Relaxed structures from a DFT study of these cases:
- an O vacancy with added N near the interface of amorphous SiO2 on amorphous InGaZnO4
- an O vacancy near the interface of amorphous SiO2 on amorphous InGaZnO4

They can include metastable forms and reference structures, such as a clean host or a free molecule. Learned potentials proposed many of the starting structures, and made any amorphous part.

A periodic cell (Ga20In20NO149Si35Zn20, charge -1), relaxed in r2SCAN:
245
Lattice="11 0 0 0 11 0 0 0 26.3236" pbc="T T T"
O 4.78 10.279 0.019
O 6.91 4.517 0.051
Si 9.329 10.04 0.117
O 7.638 9.944 0.196
O 9.794 0.52 0.382
O 6.747 1.852 0.395
O 1.538 7.449 0.534
Zn 8.856 2.108 0.591
O 4.661 3.713 0.567
Zn 0.458 5.744 0.617
Ga 6.287 0.127 0.749
O 2.157 2.495 0.731
O 2.145 10.452 0.81
In 5.415 5.768 0.966
O 9.558 5.994 1.003
O 6.684 7.419 1.121
O 10.019 9.012 1.188
In 8.667 7.535 1.938
Zn 2.944 3.859 2.006
Ga 0.881 8.652 1.97
In 1.882 0.974 2.215
O 9.031 3.143 2.194
O 1.021 4.68 2.219
O 6.024 10.741 2.495
O 4.238 5.347 2.655
Zn 4.576 9.348 2.711
O 2.658 8.423 2.84
Ga 10.669 3.531 2.891
O 5.972 2.754 3.149
O 10.888 7.431 3.128
O 0.721 10.216 3.15
O 3.481 10.892 3.343
O 0.436 1.945 3.378
Zn 7.838 2.42 3.507
O 3.113 2.502 3.46
O 8.159 8.57 3.638
Ga 5.499 4.424 3.746
Zn 3.607 6.942 3.723
O 6.964 5.53 3.769
Zn 7.359 10.263 3.904
In 5.005 1.151 4.038
Zn 0.699 5.85 3.98
O 5.104 8.14 4.187
Ga 2.217 9.82 4.195
O 8.546 0.767 4.28
O 10.32 4.435 4.51
In 10.63 0.518 4.73
Zn 6.779 7.347 4.734
O 2.381 6.082 4.919
In 9.883 8.131 4.875
Ga 2.525 2.172 5.19
In 8.348 4.886 5.306
O 6.085 10.806 5.291
O 1.762 0.502 5.449
O 4.74 4.535 5.419
O 7.277 3.079 5.55
O 8.432 6.89 5.682
O 2.734 8.936 5.685
O 10.686 9.726 5.818
O 4.24 1.877 5.937
Zn 4.938 9.248 5.971
O 0.135 6.822 6.08
O 1.84 3.53 6.271
Ga 3.143 4.938 6.285
In 7.955 1.188 6.421
O 10.108 1.795 6.352
Zn 10.837 3.595 6.392
Ga 1.857 7.459 6.435
Ga 5.616 3.454 6.705
O 6.141 7.942 6.918
O 9.367 4.704 7.225
In 1.985 10.421 7.323
O 3.033 6.369 7.415
O 8.296 10.389 7.38
O 6.151 1.802 7.615
O 6.536 4.87 7.609
Ga 10.066 6.446 7.602
O 4.193 10.161 7.598
Ga 4.498 0.974 7.681
Ga 7.497 8.796 7.823
Zn 10.169 9.54 7.806
O 3.98 3.869 7.896
O 1.417 8.503 7.988
O 9.115 7.915 8.127
Zn 5.522 6.604 8.243
O 2.743 1.274 8.287
Zn 10.374 1.586 8.405
O 8.488 2.199 8.504
Ga 2.343 3.062 8.478
Ga 7.945 4.037 8.533
O 0.291 10.925 8.499
O 0.497 3.24 8.698
O 0.327 6 8.882
In 2.208 7.034 9.348
O 4.311 7.691 9.423
Ga 6.834 1.502 9.471
O 6.849 9.202 9.533
O 5.079 0.763 9.706
In 4.788 9.642 9.743
Zn 4.83 4.202 9.795
O 8.862 5.012 9.839
O 6.624 3.33 9.932
Ga 10.69 4.473 9.878
O 3.045 3.154 10.288
O 6.136 6.049 10.299
Zn 0.864 10.125 10.33
O 3.476 5.64 10.515
O 10.259 9.14 10.53
O 2.957 10.125 10.728
In 3.071 1.162 10.776
In 8.35 9.624 10.903
O 7.775 0.806 10.961
O 0.99 1.003 10.98
Ga 7.76 5.858 11.111
O 1.605 7.985 11.116
Ga 4.723 6.837 11.223
O 9.935 2.993 11.289
O 0.567 5.213 11.335
Zn 2.391 4.494 11.55
In 7.875 2.88 11.745
O 8.618 7.342 11.656
In 10.774 7.323 11.769
O 4.808 8.543 12.026
Ga 10.802 1.545 12.186
O 5.803 2.655 12.442
O 7.55 4.771 12.574
In 2.705 8.971 12.701
O 7.489 9.557 12.839
O 9.883 0.047 12.864
O 3.405 1.388 12.869
Zn 10.929 4.241 12.866
O 4.584 5.839 13.053
Zn 7.8 0.405 13.268
Si 4.942 1.653 13.41
O 5.777 0.275 13.543
O 2.418 4.456 13.505
O 10.294 8.496 13.486
Ga 5.74 9.254 13.526
O 10.263 5.865 13.582
O 2.323 7.144 13.641
Zn 8.438 7.937 13.568
O 1.315 10.246 13.552
O 8.405 2.149 13.827
N 0.158 2.549 13.808
In 5.883 4.326 13.836
Si 10.759 10.002 13.818
Si 3.186 5.869 13.961
In 2.283 2.498 14.387
O 6.628 7.771 14.438
O 4.12 9.352 14.528
O 4.626 2.656 14.66
Si 9.693 2.589 14.764
Si 9.843 5.616 15.108
O 9.337 4.087 15.284
O 10.25 10.221 15.359
O 6.446 5.258 15.518
O 3.578 5.678 15.529
O 8.675 6.696 15.49
Si 7.021 6.727 15.635
O 9.81 1.682 16.097
O 0.1 5.772 16.112
Si 4.133 9.819 16.087
O 2.035 2.207 16.349
O 5.484 10.687 16.285
Si 9.581 0.134 16.492
O 2.85 10.7 16.51
O 7.984 10.882 16.568
Si 3.65 5.185 17.066
O 6.645 7.38 17.063
O 4.266 8.577 17.108
O 4.479 3.82 17.154
Si 6.592 0.288 17.275
Si 2.579 1.087 17.338
O 6.409 1.899 17.38
O 2.132 4.997 17.616
Si 0.611 5.548 17.611
Si 5.273 7.585 17.889
O 10.201 10.785 17.939
Si 5.088 2.615 18.007
O 4.436 6.217 18.038
O 3.954 1.472 18.122
O 0.588 7.015 18.31
O 1.514 0.858 18.533
O 10.633 4.554 18.451
O 6.477 10.662 18.772
Si 0.004 0.668 19.028
O 10.163 2.046 19.193
O 5.771 8.174 19.323
O 5.517 3.172 19.473
O 2.62 8.171 19.609
Si 10.392 3.554 19.701
Si 1.216 7.368 19.74
Si 5.884 9.692 19.914
O 3.17 3.888 20.415
O 4.355 10.037 20.351
O 1.5 5.994 20.525
O 0.07 10.927 20.457
O 9.15 4.047 20.644
O 0.206 8.303 20.589
O 0.688 3.511 20.655
Si 4.753 3.871 20.697
O 5.183 5.424 20.874
Si 3.334 8.905 20.874
Si 1.846 4.525 21.067
O 6.744 9.813 21.269
Si 0.574 9.693 21.353
O 2.164 9.679 21.68
O 4.042 7.741 21.777
O 5.022 3.049 22.058
Si 4.99 6.466 22.093
Si 8.862 3.94 22.235
O 6.476 6.981 22.407
O 7.599 2.983 22.514
O 1.985 4.684 22.664
O 8.895 8.024 22.831
O 10.843 9.778 22.77
Si 6.772 10.364 22.81
O 6.087 0.83 22.908
O 8.54 5.397 22.919
Si 6.161 2.429 23.016
O 10.195 3.43 22.991
O 8.354 10.595 23.133
Si 7.856 6.853 23.194
O 4.381 5.612 23.358
Si 9.435 9.439 23.438
Si 2.937 5.061 23.904
O 6.111 9.345 23.852
O 5.841 2.911 24.527
Si 10.585 3.428 24.571
O 2.35 6.342 24.722
O 0.764 2.348 24.808
O 2.988 3.699 24.796
O 7.582 6.859 24.801
O 9.68 9.337 25.018
O 3.018 0.922 25.115
O 2.834 9.066 25.093
O 10.91 4.918 25.171
O 9.15 3.142 25.315
Si 2.267 2.363 25.438
In 8.71 5.24 25.654
Si 2.745 7.556 25.733
In 6.199 8.421 25.652
Si 3.174 10.47 25.893
Si 5.978 3.188 26.116
O 4.299 7.251 26.214

A periodic cell (Ga20In20NO149Si35Zn20, charge -1), relaxed in r2SCAN:
245
Lattice="11 0 0 0 11 0 0 0 26.3236" pbc="T T T"
O 4.785 10.312 0.002
Si 9.33 10.076 0.108
O 7.638 9.98 0.156
O 9.779 0.549 0.434
O 6.742 1.901 0.381
O 1.547 7.487 0.514
Zn 8.859 2.148 0.638
O 4.663 3.759 0.552
Zn 0.468 5.777 0.607
Ga 6.296 0.169 0.72
O 2.194 2.523 0.706
O 2.134 10.468 0.775
In 5.425 5.8 0.933
O 9.562 6.028 1.001
O 6.684 7.456 1.142
O 10.002 9.023 1.17
Ga 0.894 8.689 1.941
Zn 2.985 3.898 1.988
In 8.659 7.556 1.96
In 1.888 1.012 2.165
O 9.023 3.234 2.206
O 1.067 4.737 2.201
O 6.051 10.785 2.468
O 4.304 5.397 2.662
Zn 4.62 9.385 2.716
O 2.672 8.457 2.831
Ga 10.679 3.62 2.88
O 10.916 7.471 3.121
O 0.721 10.25 3.117
O 6 2.848 3.158
O 0.424 1.997 3.263
O 3.493 10.937 3.276
O 3.117 2.548 3.436
Zn 7.854 2.475 3.519
Zn 3.637 6.981 3.711
O 8.174 8.576 3.697
Ga 5.579 4.524 3.775
O 7.048 5.631 3.87
Zn 7.349 10.286 3.917
In 5.002 1.221 3.981
Zn 0.756 5.897 3.979
Ga 2.233 9.875 4.147
O 5.131 8.17 4.189
O 8.52 0.8 4.255
O 10.373 4.534 4.489
In 10.63 0.61 4.631
O 2.416 6.149 4.941
Zn 6.83 7.4 4.85
In 9.953 8.193 4.86
Ga 2.532 2.241 5.17
O 6.021 10.845 5.231
In 8.47 4.948 5.343
O 1.77 0.569 5.376
O 4.777 4.614 5.43
O 7.314 3.182 5.569
O 2.711 9.027 5.673
O 8.57 6.964 5.847
O 10.696 9.838 5.785
O 4.252 1.941 5.892
Zn 4.949 9.302 5.919
O 0.216 6.967 6.128
O 10.118 1.84 6.234
O 1.854 3.586 6.274
Ga 3.161 4.981 6.283
In 8.053 1.313 6.43
Ga 1.939 7.545 6.479
Ga 5.65 3.515 6.699
Zn 10.866 3.518 6.662
O 6.178 7.96 6.866
O 9.423 4.788 7.3
O 8.18 10.434 7.323
In 1.941 10.515 7.26
O 3.166 6.45 7.41
Ga 4.508 0.969 7.582
O 6.139 1.838 7.576
Ga 10.073 6.599 7.579
Zn 10.047 9.876 7.645
O 4.218 10.155 7.56
O 6.529 4.934 7.661
Ga 7.529 8.776 7.829
O 3.992 3.937 7.874
Zn 5.362 6.614 8.082
O 1.56 8.604 8.085
O 2.759 1.283 8.185
O 9.242 8.117 8.26
O 8.486 2.24 8.431
O 0.296 0.027 8.546
Ga 2.411 3.05 8.471
Ga 7.96 4.084 8.574
O 0.557 3.251 8.736
O 0.394 6.083 8.845
Zn 10.253 1.599 9.151
Ga 6.783 1.534 9.396
In 2.252 7.055 9.392
O 4.364 7.659 9.457
O 6.875 9.129 9.534
O 5.042 0.732 9.641
In 4.798 9.627 9.665
Zn 4.908 4.244 9.773
Ga 10.776 4.596 9.799
O 6.648 3.347 9.907
O 8.942 4.947 9.912
Zn 0.912 9.887 10.141
O 3.211 3.088 10.232
O 3.459 5.651 10.537
O 6.25 6.046 10.481
O 2.916 10.108 10.71
O 7.608 0.75 10.842
In 8.362 9.735 10.845
In 3.272 1.143 10.902
O 10.248 10.54 10.906
O 9.836 2.466 10.953
O 1.328 8.123 11.067
Ga 7.918 5.851 11.216
Ga 4.782 6.775 11.286
O 0.614 4.992 11.379
Zn 2.501 4.312 11.52
In 7.857 2.724 11.745
O 8.989 7.281 11.657
O 1.382 1.328 11.764
O 4.751 8.506 12.04
Ga 10.574 1.129 12.052
O 5.755 2.478 12.314
In 0.112 6.951 12.271
O 7.644 4.65 12.593
In 2.702 8.994 12.678
O 7.503 9.421 12.714
O 3.662 1.035 13.015
Zn 0.329 4.006 13.071
O 4.559 5.75 13.067
O 2.366 4.336 13.446
O 2.209 7.001 13.382
O 9.797 10.899 13.438
Si 5.146 1.527 13.513
Zn 8.494 7.914 13.497
Ga 5.742 9.181 13.512
Zn 7.863 0.171 13.619
O 5.936 0.105 13.698
N 10.856 2.318 13.72
O 10.362 5.572 13.673
O 10.412 8.331 13.736
In 5.952 4.21 13.824
O 1.315 10.202 13.819
O 8.181 2.079 13.864
Si 3.11 5.738 13.888
In 1.801 1.431 13.955
Si 10.765 9.83 14.189
O 6.675 7.792 14.437
O 4.057 9.235 14.508
Si 9.515 2.446 14.76
O 5.129 2.529 14.752
Si 9.789 5.434 15.166
O 9.236 3.937 15.372
O 8.648 6.575 15.402
O 6.327 5.289 15.484
O 3.404 5.726 15.489
Si 7.007 6.7 15.611
O 10.366 9.961 15.767
O 2.169 1.92 15.88
O 9.696 1.503 16.08
Si 4.055 9.669 16.086
O 0.025 5.675 16.165
O 5.355 10.599 16.301
O 7.879 10.741 16.495
Si 9.482 0.004 16.631
O 2.736 10.46 16.568
O 4.379 3.744 17.016
Si 3.591 5.133 16.99
Si 2.481 0.986 17.124
O 6.682 7.338 17.062
O 4.255 8.415 17.069
Si 6.5 0.191 17.246
O 6.31 1.793 17.38
O 2.1 4.948 17.63
Si 0.588 5.516 17.646
Si 4.956 2.543 17.9
Si 5.285 7.47 17.873
O 3.786 1.429 18.001
O 4.461 6.09 17.982
O 1.259 0.985 18.189
O 9.909 10.815 18.172
O 0.583 7.012 18.279
O 10.603 4.57 18.523
O 6.453 10.557 18.74
Si 10.923 0.74 19.03
O 10.078 2.094 19.305
O 5.744 8.08 19.316
O 5.352 3.124 19.373
O 2.613 8.114 19.607
Si 1.163 7.396 19.719
Si 10.352 3.598 19.785
Si 5.872 9.604 19.897
O 4.349 9.966 20.34
O 0.304 0.047 20.434
O 3.131 4.027 20.427
O 0.171 8.415 20.49
Si 4.715 3.862 20.641
O 1.344 6.044 20.575
O 0.667 3.527 20.712
O 9.124 4.136 20.717
O 5.28 5.37 20.857
Si 3.34 8.829 20.873
Si 1.79 4.593 21.098
O 6.737 9.757 21.246
Si 0.616 9.744 21.318
O 2.184 9.587 21.713
O 4.063 7.662 21.751
O 4.981 3.005 21.987
Si 5.038 6.41 22.071
Si 8.831 3.967 22.3
O 6.507 6.96 22.411
O 7.55 3.025 22.535
O 1.949 4.743 22.69
O 10.825 9.847 22.701
O 6.074 0.821 22.847
O 8.924 8.04 22.846
Si 6.755 10.351 22.774
Si 6.111 2.42 22.979
O 10.164 3.417 23.023
O 8.549 5.408 23.047
O 8.333 10.603 23.098
Si 7.87 6.89 23.234
O 4.407 5.567 23.331
Si 9.445 9.482 23.412
O 6.097 9.346 23.829
Si 2.952 5.073 23.898
O 5.771 2.874 24.498
Si 10.588 3.437 24.595
O 2.394 6.356 24.727
O 0.767 2.355 24.811
O 2.998 3.702 24.77
O 7.594 6.94 24.837
O 9.723 9.431 24.992
O 3.023 0.935 25.086
O 2.85 9.087 25.066
O 10.927 4.933 25.174
Si 2.279 2.376 25.416
O 9.164 3.165 25.359
In 8.723 5.273 25.645
Si 2.762 7.586 25.723
In 6.198 8.465 25.656
Si 3.179 10.489 25.869
Si 5.959 3.215 26.071
O 4.314 7.295 26.215
O 6.886 4.558 26.272

A periodic cell (Ga20In20NO149Si35Zn20, charge +3), relaxed in r2SCAN:
245
Lattice="11 0 0 0 11 0 0 0 26.3236" pbc="T T T"
O 6.814 4.585 0.005
Si 9.253 10.168 0.128
O 7.556 10.037 0.22
O 6.629 1.941 0.391
O 4.566 10.337 0.366
O 9.696 0.614 0.57
O 4.564 3.815 0.582
Zn 0.409 5.809 0.62
O 1.5 7.499 0.564
Zn 8.748 2.216 0.67
Ga 6.218 0.217 0.79
O 2.013 2.59 0.752
O 1.86 10.459 0.822
In 5.384 5.853 0.945
O 9.516 6.018 1.106
O 9.949 9.073 1.148
O 6.708 7.467 1.164
Zn 2.943 3.964 1.933
Ga 0.792 8.846 1.872
In 8.668 7.612 2.025
In 1.693 1.091 2.182
O 9.054 3.145 2.331
O 0.985 4.807 2.299
Zn 4.42 9.543 2.457
O 6.025 10.945 2.583
O 4.259 5.488 2.688
O 2.447 8.56 2.855
Ga 10.624 3.707 3.017
O 3.346 0.032 3.232
O 6.006 2.974 3.205
O 10.748 7.606 3.18
O 0.576 10.422 3.182
O 3.128 2.652 3.385
Zn 3.481 7.082 3.599
O 0.54 2.202 3.674
Zn 7.824 2.552 3.658
Ga 5.5 4.614 3.809
O 8.066 8.628 3.805
In 4.885 1.347 3.851
Zn 0.652 6.042 3.923
O 7.001 5.702 3.998
O 4.964 8.34 3.952
Zn 7.218 10.365 4.045
Ga 2.125 9.954 4.17
O 8.464 0.831 4.41
O 10.19 4.67 4.619
Zn 6.595 7.497 4.618
In 10.578 0.608 4.762
O 2.326 6.213 4.912
Ga 2.353 2.302 5.023
In 9.854 8.277 4.965
O 5.744 10.99 5.381
O 1.801 0.588 5.456
O 4.776 4.746 5.503
In 8.203 5.105 5.629
O 7.27 3.171 5.683
O 2.664 9.036 5.678
O 4.201 2.124 5.802
Zn 4.764 9.211 5.792
O 10.82 9.82 5.884
Ga 3.08 5 6.181
O 0.158 6.991 6.208
O 8.526 7.146 6.186
O 1.806 3.598 6.285
Zn 10.789 3.735 6.3
O 10.102 1.906 6.399
In 7.94 1.26 6.501
Ga 1.884 7.557 6.49
O 6.017 7.859 6.601
Ga 5.555 3.492 6.737
O 8.25 10.197 6.907
Ga 4.663 0.785 7.032
In 2.007 10.491 7.299
O 9.392 4.784 7.442
O 3.11 6.412 7.38
Ga 7.55 8.551 7.459
O 6.597 4.913 7.643
O 4.241 10.08 7.564
O 6.081 1.764 7.694
Ga 10.081 6.6 7.676
Zn 10.004 9.818 7.724
Zn 5.261 6.524 7.848
O 4.001 3.951 7.922
O 2.991 1.218 8.205
O 1.622 8.552 8.182
Zn 10.452 1.693 8.343
Ga 2.453 2.969 8.399
O 9.195 8.036 8.496
O 0.327 10.983 8.511
O 8.461 2.098 8.553
Ga 7.959 3.991 8.633
O 0.628 3.204 8.825
O 0.404 6.066 8.935
O 6.891 9.167 9.136
In 2.388 6.855 9.408
O 4.471 7.482 9.404
Ga 6.81 1.486 9.557
In 4.879 9.515 9.579
Zn 4.771 4.019 9.845
Ga 10.907 4.561 9.875
Zn 0.945 9.5 9.903
O 6.621 3.354 9.964
O 5.353 0.513 10.128
O 9.026 4.481 10.166
O 3.102 2.989 10.277
In 8.318 8.624 10.514
O 10.074 9.782 10.527
In 3.292 0.99 10.578
O 2.932 9.988 10.57
O 3.617 5.466 10.685
O 6.698 6.584 10.655
O 8.154 0.945 11.076
O 1.51 7.957 11.061
O 1.065 0.949 11.208
Ga 4.942 6.714 11.213
Ga 10.062 0.407 11.307
Ga 8.088 5.673 11.301
O 0.638 4.951 11.506
O 10.399 2.271 11.708
Zn 2.309 4.016 11.74
O 9.255 7.015 11.711
In 8.056 2.832 11.893
O 4.799 8.466 11.934
N 0.776 2.138 11.975
O 5.821 2.531 12.331
In 0.338 6.81 12.304
O 7.564 9.237 12.464
In 2.808 8.939 12.56
O 7.703 4.644 12.74
O 3.525 1.099 12.806
Zn 7.871 0.131 13.073
O 4.713 5.889 13.109
O 9.914 10.836 13.143
Si 5.066 1.44 13.309
O 5.929 0.059 13.402
O 2.252 6.958 13.41
Ga 5.832 9.094 13.378
Zn 8.562 7.833 13.49
In 5.906 4.181 13.748
O 2.748 4.277 13.682
O 10.482 8.176 13.681
O 1.332 10.075 13.725
In 1.554 1.198 13.782
O 8.172 2.009 13.921
Si 3.281 5.826 13.933
Si 10.748 9.729 14.024
O 10.096 3.858 14.325
O 6.798 7.769 14.421
O 4.167 9.212 14.421
O 4.982 2.387 14.648
Si 9.174 2.635 15.023
Zn 3.329 3.182 15.215
O 8.639 6.226 15.151
O 6.196 5.237 15.428
Si 9.562 4.917 15.502
Si 7.037 6.574 15.528
O 10.204 9.912 15.54
O 3.476 5.915 15.554
O 2.135 1.766 15.71
O 10.004 1.461 15.787
Si 4.199 9.66 16
O 8.628 3.723 16.157
O 10.878 5.499 16.207
O 5.408 10.713 16.189
O 7.903 0.038 16.463
Si 9.517 0.045 16.477
O 2.82 10.383 16.484
O 4.205 3.819 16.927
O 6.858 7.183 17.017
O 4.511 8.427 16.977
Si 2.481 0.865 17.058
Si 3.589 5.357 17.075
Si 6.491 0.332 17.214
O 6.232 1.937 17.332
O 2.087 5.146 17.628
Si 0.505 5.531 17.694
O 3.739 1.494 17.85
Si 4.885 2.633 17.892
Si 5.498 7.489 17.854
O 4.586 6.15 18.043
O 9.983 10.787 17.988
O 1.256 0.942 18.065
O 0.381 7.023 18.294
O 10.64 4.49 18.557
O 6.388 10.681 18.695
Si 10.924 0.694 18.944
O 10.087 2.041 19.217
O 5.195 3.262 19.325
O 5.952 8.155 19.251
O 2.466 8.019 19.588
Si 10.343 3.514 19.811
Si 0.984 7.376 19.752
Si 5.83 9.677 19.851
O 4.241 9.882 20.121
O 0.312 0.011 20.331
O 3.066 4.212 20.45
O 0.043 8.423 20.532
O 1.097 6.006 20.589
Si 4.637 3.963 20.67
O 9.083 4.032 20.693
O 0.65 3.442 20.753
Si 3.252 8.791 20.789
O 5.316 5.415 20.896
Si 1.675 4.612 21.147
Si 0.558 9.757 21.311
O 6.556 9.872 21.27
O 4.024 7.677 21.685
O 2.134 9.573 21.66
O 4.889 3.034 21.96
Si 4.997 6.454 22.099
Si 8.759 3.996 22.281
O 6.422 7.062 22.515
O 7.447 3.109 22.557
O 1.843 4.781 22.734
O 10.76 9.958 22.68
Si 6.652 10.44 22.81
O 5.967 0.9 22.908
O 8.519 5.488 22.911
O 8.865 8.134 22.864
Si 6.013 2.498 22.996
O 10.069 3.452 23.052
O 8.243 10.685 23.054
Si 7.854 6.936 23.215
O 4.317 5.589 23.322
Si 9.374 9.593 23.394
Si 2.877 5.088 23.923
O 6.022 9.472 23.933
O 5.657 2.975 24.509
Si 10.493 3.466 24.617
O 0.66 2.366 24.83
O 2.903 3.711 24.8
O 2.361 6.364 24.789
O 7.619 6.943 24.839
O 9.629 9.595 24.986
O 2.926 0.952 25.232
O 10.848 4.956 25.216
O 2.786 9.119 25.15
O 9.069 3.209 25.397
Si 2.158 2.405 25.453
In 8.668 5.31 25.724
In 6.253 8.446 25.658
Si 2.719 7.6 25.772
Si 3.019 10.501 25.995
Si 5.858 3.265 26.085
O 4.286 7.356 26.266

A periodic cell (Ga20In20NO149Si35Zn20, charge +4, net moment 1 μB), relaxed in r2SCAN:
245
Lattice="11 0 0 0 11 0 0 0 26.3236" pbc="T T T"
O 6.818 4.582 0
Si 9.258 10.171 0.113
O 7.559 10.04 0.203
O 6.617 1.94 0.358
O 4.533 10.343 0.366
O 9.704 0.611 0.579
Zn 8.747 2.21 0.619
O 4.559 3.824 0.555
Zn 0.418 5.806 0.575
O 1.51 7.488 0.55
Ga 6.202 0.213 0.742
O 1.979 2.58 0.714
O 1.832 10.435 0.797
In 5.389 5.857 0.918
O 9.531 6.001 1.099
O 6.727 7.461 1.145
O 9.951 9.067 1.127
Ga 0.793 8.852 1.83
Zn 2.938 3.963 1.868
In 8.681 7.603 2.006
In 1.658 1.086 2.137
O 9.067 3.15 2.284
O 0.993 4.816 2.275
Zn 4.389 9.561 2.413
O 6.005 10.968 2.544
O 4.255 5.509 2.659
O 2.427 8.57 2.846
Ga 10.626 3.726 2.978
O 3.316 0.046 3.204
O 5.998 3.002 3.178
O 10.738 7.614 3.166
O 0.555 10.436 3.167
O 3.107 2.666 3.323
Zn 7.813 2.561 3.577
Zn 3.475 7.094 3.564
O 0.536 2.222 3.668
In 4.854 1.375 3.783
Ga 5.494 4.644 3.774
O 8.065 8.637 3.792
Zn 0.665 6.058 3.883
O 4.948 8.37 3.928
O 6.998 5.731 3.97
Zn 7.201 10.371 3.972
Ga 2.107 9.969 4.152
O 8.447 0.844 4.347
O 10.193 4.675 4.596
Zn 6.577 7.524 4.574
In 10.559 0.62 4.731
O 2.326 6.232 4.899
In 9.855 8.294 4.946
Ga 2.302 2.322 4.951
O 5.722 0.027 5.34
O 1.777 0.605 5.443
O 4.766 4.789 5.469
In 8.233 5.123 5.561
O 4.147 2.157 5.728
O 7.259 3.212 5.654
O 2.651 9.063 5.668
Zn 4.753 9.227 5.766
O 10.807 9.846 5.882
Ga 3.065 5.008 6.16
O 0.165 7.022 6.183
O 8.555 7.143 6.203
O 1.781 3.607 6.256
Zn 10.77 3.721 6.28
In 7.896 1.27 6.408
O 10.052 1.902 6.385
Ga 1.894 7.567 6.464
O 6.033 7.893 6.572
Ga 5.539 3.533 6.668
Ga 4.586 0.789 6.912
O 8.226 10.23 6.878
In 1.951 10.504 7.288
O 9.371 4.791 7.424
O 3.13 6.429 7.361
Ga 7.535 8.597 7.463
O 4.239 10.102 7.543
O 5.989 1.802 7.57
Ga 10.063 6.633 7.63
O 6.544 4.911 7.673
Zn 9.981 9.855 7.694
Zn 5.269 6.562 7.807
O 3.953 3.945 7.866
O 2.945 1.21 8.188
O 1.64 8.565 8.177
Zn 10.361 1.659 8.331
Ga 2.404 2.957 8.328
O 8.357 2.079 8.518
O 9.21 8.09 8.485
Ga 7.971 4.023 8.598
O 0.281 10.982 8.569
O 0.577 3.161 8.768
O 0.416 6.083 8.867
O 6.912 9.224 9.15
Ga 6.632 1.559 9.317
In 2.427 6.864 9.379
O 4.511 7.529 9.381
In 4.881 9.577 9.57
Zn 4.76 4.041 9.727
Ga 10.951 4.573 9.793
O 6.601 3.357 9.934
Zn 0.959 9.412 9.902
O 5.338 0.581 10.129
O 3.065 3.013 10.237
O 9.066 4.436 10.155
In 8.382 8.627 10.495
In 3.153 1.026 10.609
O 3.759 5.499 10.648
O 6.813 6.622 10.634
O 2.891 10.021 10.591
O 10.211 9.668 10.722
O 1.572 7.863 11.074
O 8.648 1.017 11.24
Ga 5.057 6.785 11.173
Ga 8.162 5.655 11.313
O 0.79 4.881 11.384
Ga 10.347 0.289 11.508
O 0.977 1.137 11.644
Zn 2.575 4.228 11.691
O 9.321 6.993 11.716
In 7.847 2.779 11.781
O 4.848 8.54 11.875
O 5.787 2.556 12.312
In 0.375 6.703 12.343
O 7.627 9.269 12.426
In 2.836 8.882 12.56
O 7.725 4.587 12.714
O 3.564 1.101 12.806
Zn 7.991 0.116 13.048
O 4.866 6.032 13.102
Si 5.105 1.435 13.311
Ga 5.868 9.138 13.348
O 5.995 0.074 13.357
O 2.321 6.903 13.4
O 10.043 10.823 13.359
Zn 8.608 7.886 13.454
In 1.569 1.074 13.623
O 3.103 4.284 13.61
O 10.532 8.115 13.734
In 5.926 4.21 13.776
O 10.43 4.977 13.789
O 1.405 9.967 13.831
O 8.18 1.96 13.897
O 10.727 2.722 13.92
N 0.376 3.932 13.887
Si 3.445 5.877 13.931
Si 10.829 9.63 14.184
O 6.821 7.838 14.393
O 4.196 9.19 14.391
O 5.061 2.368 14.654
Si 9.322 2.4 14.918
Zn 3.365 3.122 15.177
O 8.688 6.446 15.229
Si 9.738 5.24 15.329
O 6.336 5.274 15.428
O 2.09 1.734 15.542
Si 7.052 6.683 15.537
O 9.062 3.817 15.647
O 3.564 5.951 15.552
O 10.251 9.784 15.694
O 9.861 1.33 15.971
Si 4.176 9.639 15.974
O 0.01 5.595 16.2
O 5.377 10.696 16.178
O 2.785 10.372 16.401
O 7.86 10.824 16.566
Si 9.47 10.874 16.62
Si 2.425 0.858 16.934
O 4.247 3.822 16.862
O 6.826 7.293 17.01
O 4.442 8.427 16.993
Si 3.638 5.356 17.063
Si 6.45 0.272 17.24
O 6.224 1.892 17.323
O 2.142 5.152 17.627
O 3.673 1.521 17.718
Si 0.564 5.54 17.718
Si 4.866 2.609 17.845
O 1.179 0.931 17.914
Si 5.465 7.523 17.869
O 4.632 6.135 18.043
O 9.95 10.688 18.134
O 0.393 7.018 18.326
O 10.683 4.452 18.503
O 6.281 10.693 18.737
Si 10.955 0.67 18.947
O 10.117 2.016 19.218
O 5.128 3.239 19.286
O 5.901 8.166 19.277
O 2.455 8.003 19.641
Si 10.372 3.501 19.785
Si 0.96 7.389 19.793
Si 5.779 9.678 19.903
O 4.201 9.878 20.209
O 0.49 0.037 20.31
O 3.066 4.296 20.443
O 0.021 8.468 20.531
Si 4.626 3.968 20.645
O 9.1 4.03 20.64
O 1.03 6.017 20.633
O 0.675 3.441 20.731
O 5.358 5.392 20.892
Si 3.234 8.758 20.858
Si 1.665 4.631 21.154
Si 0.575 9.781 21.322
O 6.548 9.87 21.296
O 4.021 7.63 21.714
O 2.115 9.504 21.755
O 4.864 3.02 21.924
Si 5.017 6.421 22.103
Si 8.754 4.006 22.226
O 7.428 3.132 22.498
O 6.424 7.065 22.526
O 10.716 10.045 22.64
O 1.839 4.77 22.741
O 8.537 5.506 22.841
O 8.865 8.163 22.846
Si 6.626 10.454 22.829
O 5.947 0.915 22.907
Si 6.003 2.514 22.962
O 10.055 3.451 23.007
O 8.211 10.706 23.092
Si 7.877 6.942 23.186
O 4.337 5.544 23.318
Si 9.362 9.624 23.383
Si 2.892 5.06 23.916
O 5.982 9.495 23.952
O 5.664 3.006 24.476
Si 10.48 3.46 24.57
O 0.641 2.354 24.784
O 2.905 3.675 24.78
O 2.385 6.329 24.799
O 7.656 6.936 24.816
O 9.648 9.608 24.971
O 2.778 9.1 25.128
O 2.896 0.928 25.206
O 10.839 4.946 25.185
Si 2.134 2.383 25.415
O 9.056 3.204 25.352
In 6.283 8.426 25.632
In 8.675 5.301 25.715
Si 2.731 7.586 25.757
Si 2.997 10.482 25.97
Si 5.854 3.272 26.054
O 4.299 7.366 26.257
